Relaxed structures from a DFT study of the reaction C (adatom) + Si (top layer) → C (top layer) + Si (adatom) (incorporation of an adatom) on clean Si(001)-2×1, strained by +3.0% in its plane

They can include metastable forms and reference structures, such as a clean host or a free molecule. Learned potentials proposed many of the starting structures, and made any amorphous part.

A slab (CH32Si112), relaxed in r2SCAN+rVV10 with the first 64 atoms held:
145
Lattice="15.836 0 0 0 15.836 0 0 0 22.5" pbc="T T F"
H 1.98 0.826 6
H 5.939 0.826 6
H 9.898 0.826 6
H 13.857 0.826 6
H 1.98 3.134 6
H 5.939 3.134 6
H 9.898 3.134 6
H 13.857 3.134 6
H 1.98 4.785 6
H 5.939 4.785 6
H 9.898 4.785 6
H 13.857 4.785 6
H 1.98 7.093 6
H 5.939 7.093 6
H 9.898 7.093 6
H 13.857 7.093 6
H 1.98 8.743 6
H 5.939 8.743 6
H 9.898 8.743 6
H 13.857 8.743 6
H 1.98 11.052 6
H 5.939 11.052 6
H 9.898 11.052 6
H 13.857 11.052 6
H 1.98 12.703 6
H 5.939 12.703 6
H 9.898 12.703 6
H 13.857 12.703 6
H 1.98 15.011 6
H 5.939 15.011 6
H 9.898 15.011 6
H 13.857 15.011 6
Si 1.98 1.98 6.943
Si 5.939 1.98 6.943
Si 9.898 1.98 6.943
Si 13.857 1.98 6.943
Si 1.98 5.939 6.943
Si 5.939 5.939 6.943
Si 9.898 5.939 6.943
Si 13.857 5.939 6.943
Si 1.98 9.898 6.943
Si 5.939 9.898 6.943
Si 9.898 9.898 6.943
Si 13.857 9.898 6.943
Si 1.98 13.857 6.943
Si 5.939 13.857 6.943
Si 9.898 13.857 6.943
Si 13.857 13.857 6.943
Si 0 1.98 8.273
Si 3.959 1.98 8.273
Si 7.918 1.98 8.273
Si 11.877 1.98 8.273
Si 0 5.939 8.273
Si 3.959 5.939 8.273
Si 7.918 5.939 8.273
Si 11.877 5.939 8.273
Si 0 9.898 8.273
Si 3.959 9.898 8.273
Si 7.918 9.898 8.273
Si 11.877 9.898 8.273
Si 0 13.857 8.273
Si 3.959 13.857 8.273
Si 7.918 13.857 8.273
Si 11.877 13.857 8.273
Si 4.01 0 9.591
Si 3.985 3.966 9.618
Si 7.88 3.963 9.615
Si 11.89 3.959 9.607
Si 15.766 3.966 9.61
Si 3.99 7.914 9.571
Si 7.881 7.917 9.584
Si 11.909 7.928 9.598
Si 15.822 7.91 9.588
Si 3.991 11.868 9.608
Si 7.875 11.875 9.599
Si 11.914 11.879 9.582
Si 15.805 11.887 9.575
Si 7.914 15.828 9.618
Si 11.915 15.829 9.621
Si 15.807 15.833 9.612
Si 2.005 0.001 10.82
Si 1.944 3.963 10.825
Si 2.002 7.913 10.818
Si 9.883 7.93 10.817
Si 1.96 11.875 10.819
Si 9.9 11.887 10.8
Si 9.887 3.947 10.858
Si 9.919 15.802 10.897
Si 5.957 -0.001 11.019
Si 5.918 7.9 10.978
Si 13.884 7.912 10.997
Si 5.937 11.843 11.049
Si 13.87 11.905 10.982
Si 5.937 3.981 11.064
Si 13.81 3.985 11.064
Si 13.863 15.829 11.061
Si 1.975 1.98 12.105
Si 1.967 5.941 12.113
Si 9.9 5.943 12.095
Si 1.978 9.894 12.099
Si 9.878 9.933 12.072
Si 1.981 13.856 12.101
Si 9.906 1.978 12.164
Si 9.943 13.792 12.159
Si 13.932 9.918 12.293
Si 5.927 1.974 12.414
Si 13.852 1.988 12.435
Si 5.946 5.997 12.436
Si 5.91 9.817 12.406
Si 5.91 13.847 12.389
Si 13.854 13.828 12.445
Si 13.812 5.992 12.459
Si 11.847 9.866 13.406
Si 3.824 1.885 13.62
Si 0.128 2.083 13.627
Si 8.016 2.06 13.632
Si 0.105 5.852 13.629
Si 3.824 6.059 13.627
Si 8.094 6.23 13.587
Si 8.005 9.497 13.59
Si 3.816 9.771 13.624
Si 0.126 9.995 13.607
Si 0.136 13.749 13.62
Si 7.999 13.732 13.582
Si 3.825 13.951 13.619
Si 11.762 1.898 13.664
Si 11.674 6.104 13.679
Si 11.759 13.779 13.712
C 8.689 7.896 14.174
Si 1.006 -0.001 14.329
Si 2.954 3.974 14.325
Si 0.992 7.92 14.337
Si 8.796 11.603 14.29
Si 2.956 11.862 14.318
Si 8.96 15.796 14.285
Si 10.924 3.989 14.369
Si 8.69 4.113 14.628
Si 10.485 8.052 14.615
Si 11.081 11.689 14.743
Si 11.162 15.775 14.9
Si 3.231 0 14.974
Si 0.729 3.968 14.976
Si 3.215 7.918 15.011
Si 0.732 11.866 14.971
Si 11.845 9.608 15.77

A slab (CH32Si112), relaxed in r2SCAN+rVV10 with the first 64 atoms held:
145
Lattice="15.836 0 0 0 15.836 0 0 0 22.5" pbc="T T F"
H 1.98 0.826 6
H 5.939 0.826 6
H 9.898 0.826 6
H 13.857 0.826 6
H 1.98 3.134 6
H 5.939 3.134 6
H 9.898 3.134 6
H 13.857 3.134 6
H 1.98 4.785 6
H 5.939 4.785 6
H 9.898 4.785 6
H 13.857 4.785 6
H 1.98 7.093 6
H 5.939 7.093 6
H 9.898 7.093 6
H 13.857 7.093 6
H 1.98 8.743 6
H 5.939 8.743 6
H 9.898 8.743 6
H 13.857 8.743 6
H 1.98 11.052 6
H 5.939 11.052 6
H 9.898 11.052 6
H 13.857 11.052 6
H 1.98 12.703 6
H 5.939 12.703 6
H 9.898 12.703 6
H 13.857 12.703 6
H 1.98 15.011 6
H 5.939 15.011 6
H 9.898 15.011 6
H 13.857 15.011 6
Si 1.98 1.98 6.943
Si 5.939 1.98 6.943
Si 9.898 1.98 6.943
Si 13.857 1.98 6.943
Si 1.98 5.939 6.943
Si 5.939 5.939 6.943
Si 9.898 5.939 6.943
Si 13.857 5.939 6.943
Si 1.98 9.898 6.943
Si 5.939 9.898 6.943
Si 9.898 9.898 6.943
Si 13.857 9.898 6.943
Si 1.98 13.857 6.943
Si 5.939 13.857 6.943
Si 9.898 13.857 6.943
Si 13.857 13.857 6.943
Si 0 1.98 8.273
Si 3.959 1.98 8.273
Si 7.918 1.98 8.273
Si 11.877 1.98 8.273
Si 0 5.939 8.273
Si 3.959 5.939 8.273
Si 7.918 5.939 8.273
Si 11.877 5.939 8.273
Si 0 9.898 8.273
Si 3.959 9.898 8.273
Si 7.918 9.898 8.273
Si 11.877 9.898 8.273
Si 0 13.857 8.273
Si 3.959 13.857 8.273
Si 7.918 13.857 8.273
Si 11.877 13.857 8.273
Si 11.886 -0.001 9.604
Si 4 3.973 9.627
Si 7.879 3.962 9.606
Si 11.932 3.955 9.593
Si 15.826 3.971 9.624
Si 3.96 7.923 9.59
Si 7.882 7.909 9.558
Si 11.898 7.916 9.571
Si 15.787 7.918 9.609
Si 4.018 11.868 9.606
Si 7.911 11.891 9.575
Si 11.935 11.881 9.584
Si 15.815 11.876 9.608
Si 3.971 15.827 9.617
Si 7.86 15.831 9.599
Si 15.805 15.826 9.628
Si 9.86 -0.001 10.835
Si 9.912 3.912 10.795
Si 9.882 7.917 10.771
Si 2.004 11.85 10.834
Si 9.923 11.927 10.79
Si 2.003 4.009 10.889
Si 1.955 7.933 10.861
Si 5.937 7.901 10.943
Si 1.976 15.796 10.906
Si 13.863 3.968 11.044
Si 13.811 7.913 11.013
Si 6.002 11.876 11.009
Si 13.858 11.867 11.029
Si 5.917 15.821 11.038
Si 13.825 15.834 11.032
Si 5.954 4.002 11.08
Si 9.902 5.907 12.016
Si 9.906 9.931 12.005
Si 1.97 2.002 12.139
Si 9.878 1.973 12.116
Si 1.931 9.907 12.138
Si 9.882 13.863 12.116
Si 1.973 5.984 12.201
Si 1.998 13.777 12.173
Si 6.056 9.844 12.29
Si 5.961 1.977 12.406
Si 13.835 1.977 12.417
Si 13.81 5.961 12.424
Si 13.78 9.877 12.399
Si 5.957 13.829 12.433
Si 13.815 13.847 12.405
Si 5.959 6.043 12.459
Si 3.96 9.869 13.388
Si 0.103 1.907 13.619
Si 8.044 1.925 13.642
Si 3.863 1.975 13.592
Si 11.73 2.067 13.623
Si 11.673 5.862 13.602
Si 0.066 6.084 13.628
Si 8.133 6.254 13.572
Si 8.136 9.602 13.56
Si 0.02 9.748 13.604
Si 11.664 9.987 13.599
Si 11.724 13.757 13.632
Si 0.071 13.898 13.616
Si 8.05 13.898 13.643
Si 3.848 6.157 13.728
Si 3.882 13.683 13.707
C 8.846 7.928 14.093
Si 10.65 7.925 14.212
Si 3.027 4.039 14.341
Si 8.894 4.072 14.329
Si 0.827 11.804 14.29
Si 8.911 11.763 14.332
Si 2.912 15.746 14.271
Si 10.838 15.831 14.335
Si 0.773 3.997 14.433
Si 2.931 8.137 14.805
Si 3.141 11.669 14.789
Si 11.107 3.971 14.924
Si 0.705 15.807 14.902
Si 11.125 11.861 14.962
Si 8.619 15.83 14.98
Si 0.552 7.938 15.053
Si 4.293 9.827 15.761

A slab (CH32Si112), relaxed in r2SCAN+rVV10 with the first 64 atoms held:
145
Lattice="15.836 0 0 0 15.836 0 0 0 22.5" pbc="T T F"
H 1.98 0.826 6
H 5.939 0.826 6
H 9.898 0.826 6
H 13.857 0.826 6
H 1.98 3.134 6
H 5.939 3.134 6
H 9.898 3.134 6
H 13.857 3.134 6
H 1.98 4.785 6
H 5.939 4.785 6
H 9.898 4.785 6
H 13.857 4.785 6
H 1.98 7.093 6
H 5.939 7.093 6
H 9.898 7.093 6
H 13.857 7.093 6
H 1.98 8.743 6
H 5.939 8.743 6
H 9.898 8.743 6
H 13.857 8.743 6
H 1.98 11.052 6
H 5.939 11.052 6
H 9.898 11.052 6
H 13.857 11.052 6
H 1.98 12.703 6
H 5.939 12.703 6
H 9.898 12.703 6
H 13.857 12.703 6
H 1.98 15.011 6
H 5.939 15.011 6
H 9.898 15.011 6
H 13.857 15.011 6
Si 1.98 1.98 6.943
Si 5.939 1.98 6.943
Si 9.898 1.98 6.943
Si 13.857 1.98 6.943
Si 1.98 5.939 6.943
Si 5.939 5.939 6.943
Si 9.898 5.939 6.943
Si 13.857 5.939 6.943
Si 1.98 9.898 6.943
Si 5.939 9.898 6.943
Si 9.898 9.898 6.943
Si 13.857 9.898 6.943
Si 1.98 13.857 6.943
Si 5.939 13.857 6.943
Si 9.898 13.857 6.943
Si 13.857 13.857 6.943
Si 0 1.98 8.273
Si 3.959 1.98 8.273
Si 7.918 1.98 8.273
Si 11.877 1.98 8.273
Si 0 5.939 8.273
Si 3.959 5.939 8.273
Si 7.918 5.939 8.273
Si 11.877 5.939 8.273
Si 0 9.898 8.273
Si 3.959 9.898 8.273
Si 7.918 9.898 8.273
Si 11.877 9.898 8.273
Si 0 13.857 8.273
Si 3.959 13.857 8.273
Si 7.918 13.857 8.273
Si 11.877 13.857 8.273
Si 7.873 0 9.589
Si 3.989 3.975 9.636
Si 7.888 3.956 9.599
Si 11.945 3.96 9.603
Si 15.82 3.967 9.618
Si 3.985 7.92 9.588
Si 7.879 7.915 9.568
Si 11.897 7.908 9.564
Si 15.812 7.926 9.616
Si 4.014 11.868 9.613
Si 7.891 11.88 9.589
Si 11.912 11.89 9.569
Si 15.807 11.873 9.595
Si 3.962 15.828 9.619
Si 11.899 15.833 9.615
Si 15.793 15.828 9.617
Si 9.867 0.001 10.834
Si 9.92 3.911 10.794
Si 9.888 7.913 10.773
Si 1.991 11.856 10.826
Si 9.912 11.926 10.791
Si 1.975 4.006 10.897
Si 2.002 7.936 10.865
Si 1.951 15.808 10.894
Si 5.941 7.908 10.976
Si 13.817 7.896 10.989
Si 5.981 11.847 11.048
Si 13.835 11.895 10.987
Si 5.933 15.834 11.012
Si 5.968 3.985 11.063
Si 13.882 3.982 11.067
Si 13.844 15.826 11.058
Si 9.923 5.903 12.018
Si 9.922 9.93 12.006
Si 9.887 1.972 12.117
Si 2.042 9.92 12.146
Si 1.924 13.789 12.149
Si 9.885 13.863 12.115
Si 1.945 1.998 12.155
Si 1.979 5.99 12.197
Si 13.751 9.891 12.285
Si 5.969 1.97 12.403
Si 13.848 1.982 12.436
Si 5.991 6.005 12.433
Si 6.035 9.824 12.402
Si 13.848 13.826 12.439
Si 5.989 13.852 12.388
Si 13.851 5.986 12.466
Si 0.004 9.883 13.376
Si 8.053 1.927 13.643
Si 3.865 1.977 13.593
Si 11.737 2.069 13.627
Si 11.694 5.854 13.609
Si 3.884 6.09 13.634
Si 8.155 6.245 13.574
Si 8.168 9.589 13.568
Si 3.962 9.705 13.626
Si 11.695 9.981 13.588
Si 3.891 13.796 13.57
Si 11.735 13.756 13.623
Si 8.058 13.904 13.644
Si 0.101 1.908 13.664
Si 0.121 6.105 13.718
Si 0.102 13.779 13.698
C 8.873 7.917 14.102
Si 10.679 7.917 14.209
Si 8.915 4.069 14.333
Si 3.063 11.731 14.258
Si 8.926 11.763 14.328
Si 2.862 15.787 14.281
Si 10.849 15.831 14.335
Si 3.077 4.023 14.397
Si 0.831 3.991 14.497
Si 0.974 8.122 14.801
Si 0.746 11.703 14.773
Si 11.129 3.967 14.945
Si 11.14 11.857 14.938
Si 0.666 15.773 14.903
Si 8.63 15.834 14.981
Si 3.357 7.925 15.051
Si 15.468 9.83 15.752

A slab (CH32Si112), relaxed in r2SCAN+rVV10 with the first 64 atoms held:
145
Lattice="15.836 0 0 0 15.836 0 0 0 22.5" pbc="T T F"
H 1.98 0.826 6
H 5.939 0.826 6
H 9.898 0.826 6
H 13.857 0.826 6
H 1.98 3.134 6
H 5.939 3.134 6
H 9.898 3.134 6
H 13.857 3.134 6
H 1.98 4.785 6
H 5.939 4.785 6
H 9.898 4.785 6
H 13.857 4.785 6
H 1.98 7.093 6
H 5.939 7.093 6
H 9.898 7.093 6
H 13.857 7.093 6
H 1.98 8.743 6
H 5.939 8.743 6
H 9.898 8.743 6
H 13.857 8.743 6
H 1.98 11.052 6
H 5.939 11.052 6
H 9.898 11.052 6
H 13.857 11.052 6
H 1.98 12.703 6
H 5.939 12.703 6
H 9.898 12.703 6
H 13.857 12.703 6
H 1.98 15.011 6
H 5.939 15.011 6
H 9.898 15.011 6
H 13.857 15.011 6
Si 1.98 1.98 6.943
Si 5.939 1.98 6.943
Si 9.898 1.98 6.943
Si 13.857 1.98 6.943
Si 1.98 5.939 6.943
Si 5.939 5.939 6.943
Si 9.898 5.939 6.943
Si 13.857 5.939 6.943
Si 1.98 9.898 6.943
Si 5.939 9.898 6.943
Si 9.898 9.898 6.943
Si 13.857 9.898 6.943
Si 1.98 13.857 6.943
Si 5.939 13.857 6.943
Si 9.898 13.857 6.943
Si 13.857 13.857 6.943
Si 0 1.98 8.273
Si 3.959 1.98 8.273
Si 7.918 1.98 8.273
Si 11.877 1.98 8.273
Si 0 5.939 8.273
Si 3.959 5.939 8.273
Si 7.918 5.939 8.273
Si 11.877 5.939 8.273
Si 0 9.898 8.273
Si 3.959 9.898 8.273
Si 7.918 9.898 8.273
Si 11.877 9.898 8.273
Si 0 13.857 8.273
Si 3.959 13.857 8.273
Si 7.918 13.857 8.273
Si 11.877 13.857 8.273
Si 3.982 -0.001 9.599
Si 7.874 -0.001 9.607
Si 11.897 -0.001 9.595
Si 15.805 0.012 9.572
Si 4.022 3.969 9.604
Si 7.907 3.95 9.612
Si 11.922 3.95 9.614
Si 15.807 3.961 9.619
Si 3.965 7.917 9.593
Si 7.881 7.927 9.606
Si 11.904 7.921 9.586
Si 15.769 7.921 9.602
Si 4.011 11.865 9.596
Si 7.874 11.878 9.593
Si 11.909 11.885 9.61
Si 15.824 11.863 9.593
Si 1.958 0.003 10.818
Si 2.01 3.967 10.825
Si 1.94 7.918 10.821
Si 9.911 7.95 10.82
Si 2.007 11.866 10.823
Si 9.872 11.921 10.829
Si 9.885 15.818 10.843
Si 9.919 3.895 10.864
Si 13.868 0.03 10.973
Si 5.975 3.987 11.049
Si 5.904 7.92 11.009
Si 13.819 7.934 11.044
Si 5.947 11.835 11.034
Si 13.883 11.846 11.01
Si 5.92 15.826 11.033
Si 13.856 3.963 11.075
Si 1.981 1.982 12.1
Si 1.98 5.944 12.113
Si 9.927 5.925 12.055
Si 1.97 9.891 12.114
Si 9.891 9.958 12.085
Si 1.969 13.854 12.095
Si 9.929 1.916 12.177
Si 9.831 13.872 12.155
Si 13.939 13.872 12.27
Si 5.909 1.988 12.396
Si 13.855 1.954 12.444
Si 5.97 5.993 12.44
Si 13.838 5.972 12.449
Si 5.967 9.844 12.439
Si 5.883 13.82 12.39
Si 13.815 9.898 12.465
Si 11.865 13.853 13.383
Si 0.135 1.88 13.617
Si 7.991 1.971 13.608
Si 3.822 2.084 13.622
Si 3.842 5.861 13.628
Si 11.702 5.905 13.638
Si 0.124 6.05 13.637
Si 8.135 6.27 13.578
Si 8.116 9.663 13.598
Si 0.11 9.787 13.633
Si 3.837 9.98 13.62
Si 7.921 13.599 13.642
Si 3.805 13.739 13.611
Si 0.119 13.948 13.6
Si 11.763 1.903 13.713
Si 11.675 10.039 13.694
C 8.816 7.956 14.101
Si 1.005 3.969 14.329
Si 8.915 4.078 14.314
Si 2.936 7.921 14.345
Si 10.627 7.961 14.251
Si 0.986 11.864 14.32
Si 8.777 15.672 14.305
Si 2.952 15.83 14.317
Si 11.12 3.929 14.82
Si 10.842 12.047 14.775
Si 11.097 15.651 14.774
Si 8.501 11.674 14.921
Si 3.233 3.971 14.972
Si 0.71 7.92 15.014
Si 3.212 11.864 14.967
Si 0.729 15.826 14.95
Si 12.189 13.73 15.756

A slab (CH32Si112), relaxed in r2SCAN+rVV10 with the first 64 atoms held:
145
Lattice="15.836 0 0 0 15.836 0 0 0 22.5" pbc="T T F"
H 1.98 0.826 6
H 5.939 0.826 6
H 9.898 0.826 6
H 13.857 0.826 6
H 1.98 3.134 6
H 5.939 3.134 6
H 9.898 3.134 6
H 13.857 3.134 6
H 1.98 4.785 6
H 5.939 4.785 6
H 9.898 4.785 6
H 13.857 4.785 6
H 1.98 7.093 6
H 5.939 7.093 6
H 9.898 7.093 6
H 13.857 7.093 6
H 1.98 8.743 6
H 5.939 8.743 6
H 9.898 8.743 6
H 13.857 8.743 6
H 1.98 11.052 6
H 5.939 11.052 6
H 9.898 11.052 6
H 13.857 11.052 6
H 1.98 12.703 6
H 5.939 12.703 6
H 9.898 12.703 6
H 13.857 12.703 6
H 1.98 15.011 6
H 5.939 15.011 6
H 9.898 15.011 6
H 13.857 15.011 6
Si 1.98 1.98 6.943
Si 5.939 1.98 6.943
Si 9.898 1.98 6.943
Si 13.857 1.98 6.943
Si 1.98 5.939 6.943
Si 5.939 5.939 6.943
Si 9.898 5.939 6.943
Si 13.857 5.939 6.943
Si 1.98 9.898 6.943
Si 5.939 9.898 6.943
Si 9.898 9.898 6.943
Si 13.857 9.898 6.943
Si 1.98 13.857 6.943
Si 5.939 13.857 6.943
Si 9.898 13.857 6.943
Si 13.857 13.857 6.943
Si 0 1.98 8.273
Si 3.959 1.98 8.273
Si 7.918 1.98 8.273
Si 11.877 1.98 8.273
Si 0 5.939 8.273
Si 3.959 5.939 8.273
Si 7.918 5.939 8.273
Si 11.877 5.939 8.273
Si 0 9.898 8.273
Si 3.959 9.898 8.273
Si 7.918 9.898 8.273
Si 11.877 9.898 8.273
Si 0 13.857 8.273
Si 3.959 13.857 8.273
Si 7.918 13.857 8.273
Si 11.877 13.857 8.273
Si 3.976 0 9.607
Si 7.862 -0.001 9.599
Si 11.889 0.001 9.612
Si 15.779 0 9.601
Si 4.021 3.971 9.618
Si 7.895 3.954 9.59
Si 11.933 3.953 9.588
Si 15.823 3.965 9.616
Si 3.968 7.916 9.594
Si 7.857 7.918 9.584
Si 11.899 7.919 9.582
Si 15.779 7.917 9.6
Si 4.026 11.87 9.609
Si 7.892 11.878 9.598
Si 11.937 11.879 9.596
Si 15.815 11.876 9.605
Si 1.948 0.009 10.83
Si 9.92 3.908 10.793
Si 1.95 7.915 10.827
Si 9.876 7.917 10.776
Si 2.008 11.882 10.819
Si 9.92 11.923 10.796
Si 9.861 15.834 10.838
Si 2.011 3.985 10.857
Si 13.834 0.002 11.044
Si 13.864 3.955 11.032
Si 5.907 7.91 11.013
Si 13.826 7.914 11.028
Si 13.874 11.872 11.049
Si 5.923 15.832 11.038
Si 5.988 3.974 11.053
Si 5.978 11.85 11.066
Si 9.909 5.902 12.013
Si 9.912 9.929 12.017
Si 1.99 1.988 12.12
Si 9.89 1.971 12.119
Si 2.008 9.899 12.089
Si 1.988 13.861 12.11
Si 9.889 13.861 12.121
Si 2.013 5.969 12.155
Si 5.954 1.981 12.419
Si 13.859 1.986 12.434
Si 13.803 5.938 12.41
Si 5.984 5.976 12.436
Si 13.826 9.877 12.435
Si 5.951 13.848 12.426
Si 13.855 13.856 12.433
Si 5.965 9.834 12.452
Si 0.14 1.917 13.639
Si 8.049 1.931 13.639
Si 3.856 2.097 13.621
Si 11.742 2.072 13.628
Si 11.674 5.845 13.605
Si 3.871 5.895 13.636
Si 0.069 5.991 13.61
Si 8.145 6.234 13.574
Si 8.141 9.592 13.581
Si 0.141 9.871 13.587
Si 3.809 9.947 13.616
Si 11.679 9.984 13.615
Si 3.844 13.768 13.62
Si 11.741 13.761 13.631
Si 8.049 13.898 13.643
Si 0.134 13.967 13.628
C 8.855 7.914 14.101
Si 10.661 7.914 14.218
Si 2.986 0.022 14.333
Si 8.921 4.064 14.338
Si 8.921 11.764 14.343
Si 1.048 11.908 14.348
Si 10.852 15.834 14.337
Si 1.062 3.986 14.37
Si 0.718 7.921 14.815
Si 3.302 7.916 14.78
Si 3.269 11.864 14.949
Si 0.758 0.019 14.952
Si 3.301 3.983 15.002
Si 11.135 3.965 14.956
Si 11.136 11.867 14.961
Si 8.634 15.834 14.967
Si 2.036 6.938 16.415

A slab (CH32Si112), relaxed in r2SCAN+rVV10 with the first 64 atoms held:
145
Lattice="15.836 0 0 0 15.836 0 0 0 22.5" pbc="T T F"
H 1.98 0.826 6
H 5.939 0.826 6
H 9.898 0.826 6
H 13.857 0.826 6
H 1.98 3.134 6
H 5.939 3.134 6
H 9.898 3.134 6
H 13.857 3.134 6
H 1.98 4.785 6
H 5.939 4.785 6
H 9.898 4.785 6
H 13.857 4.785 6
H 1.98 7.093 6
H 5.939 7.093 6
H 9.898 7.093 6
H 13.857 7.093 6
H 1.98 8.743 6
H 5.939 8.743 6
H 9.898 8.743 6
H 13.857 8.743 6
H 1.98 11.052 6
H 5.939 11.052 6
H 9.898 11.052 6
H 13.857 11.052 6
H 1.98 12.703 6
H 5.939 12.703 6
H 9.898 12.703 6
H 13.857 12.703 6
H 1.98 15.011 6
H 5.939 15.011 6
H 9.898 15.011 6
H 13.857 15.011 6
Si 1.98 1.98 6.943
Si 5.939 1.98 6.943
Si 9.898 1.98 6.943
Si 13.857 1.98 6.943
Si 1.98 5.939 6.943
Si 5.939 5.939 6.943
Si 9.898 5.939 6.943
Si 13.857 5.939 6.943
Si 1.98 9.898 6.943
Si 5.939 9.898 6.943
Si 9.898 9.898 6.943
Si 13.857 9.898 6.943
Si 1.98 13.857 6.943
Si 5.939 13.857 6.943
Si 9.898 13.857 6.943
Si 13.857 13.857 6.943
Si 0 1.98 8.273
Si 3.959 1.98 8.273
Si 7.918 1.98 8.273
Si 11.877 1.98 8.273
Si 0 5.939 8.273
Si 3.959 5.939 8.273
Si 7.918 5.939 8.273
Si 11.877 5.939 8.273
Si 0 9.898 8.273
Si 3.959 9.898 8.273
Si 7.918 9.898 8.273
Si 11.877 9.898 8.273
Si 0 13.857 8.273
Si 3.959 13.857 8.273
Si 7.918 13.857 8.273
Si 11.877 13.857 8.273
Si 3.976 -0.001 9.602
Si 7.871 0.004 9.612
Si 11.879 0.002 9.617
Si 4.026 3.966 9.606
Si 7.889 3.955 9.592
Si 11.931 3.957 9.597
Si 15.82 3.964 9.608
Si 3.967 7.917 9.594
Si 7.863 7.918 9.586
Si 11.907 7.922 9.576
Si 15.777 7.917 9.598
Si 4.026 11.869 9.608
Si 7.896 11.879 9.597
Si 11.936 11.877 9.599
Si 15.818 11.872 9.611
Si 15.781 15.833 9.592
Si 1.949 0 10.82
Si 9.909 3.924 10.8
Si 2.015 3.964 10.825
Si 1.945 7.917 10.823
Si 9.891 7.935 10.772
Si 2.014 11.872 10.827
Si 9.92 11.927 10.804
Si 9.863 0.019 10.878
Si 13.873 3.963 11.041
Si 5.907 7.912 11.013
Si 13.825 7.919 11.03
Si 5.916 15.832 11.036
Si 13.835 15.824 11.022
Si 5.976 3.975 11.056
Si 5.981 11.855 11.057
Si 13.872 11.864 11.053
Si 9.897 5.921 11.994
Si 9.908 9.932 12.024
Si 1.981 1.98 12.103
Si 1.982 5.942 12.114
Si 1.981 9.893 12.112
Si 1.977 13.856 12.106
Si 9.886 13.864 12.133
Si 9.873 2.012 12.16
Si 5.929 1.979 12.418
Si 13.882 1.965 12.396
Si 5.977 5.98 12.445
Si 13.841 5.953 12.431
Si 5.97 9.844 12.437
Si 13.835 9.873 12.446
Si 5.938 13.847 12.422
Si 13.854 13.853 12.427
Si 0.135 1.877 13.62
Si 8.016 2.012 13.637
Si 11.791 2.027 13.6
Si 3.829 2.08 13.62
Si 3.846 5.849 13.629
Si 11.665 5.913 13.559
Si 0.122 6.04 13.633
Si 8.167 6.221 13.553
Si 8.13 9.597 13.577
Si 0.124 9.786 13.633
Si 3.843 9.974 13.624
Si 11.684 9.986 13.62
Si 3.83 13.756 13.619
Si 11.745 13.758 13.632
Si 8.033 13.9 13.641
Si 0.129 13.951 13.623
C 8.827 7.912 14.104
Si 10.632 7.942 14.217
Si 2.952 0 14.332
Si 1.005 3.96 14.333
Si 2.945 7.91 14.347
Si 8.908 11.767 14.335
Si 1.004 11.867 14.331
Si 10.858 15.829 14.326
Si 8.621 4.094 14.7
Si 11.1 3.967 14.789
Si 8.645 0.034 14.896
Si 3.236 3.962 14.978
Si 0.717 7.913 15.004
Si 3.232 11.867 14.963
Si 11.125 11.869 14.95
Si 0.726 15.833 14.98
Si 9.755 3.175 16.498
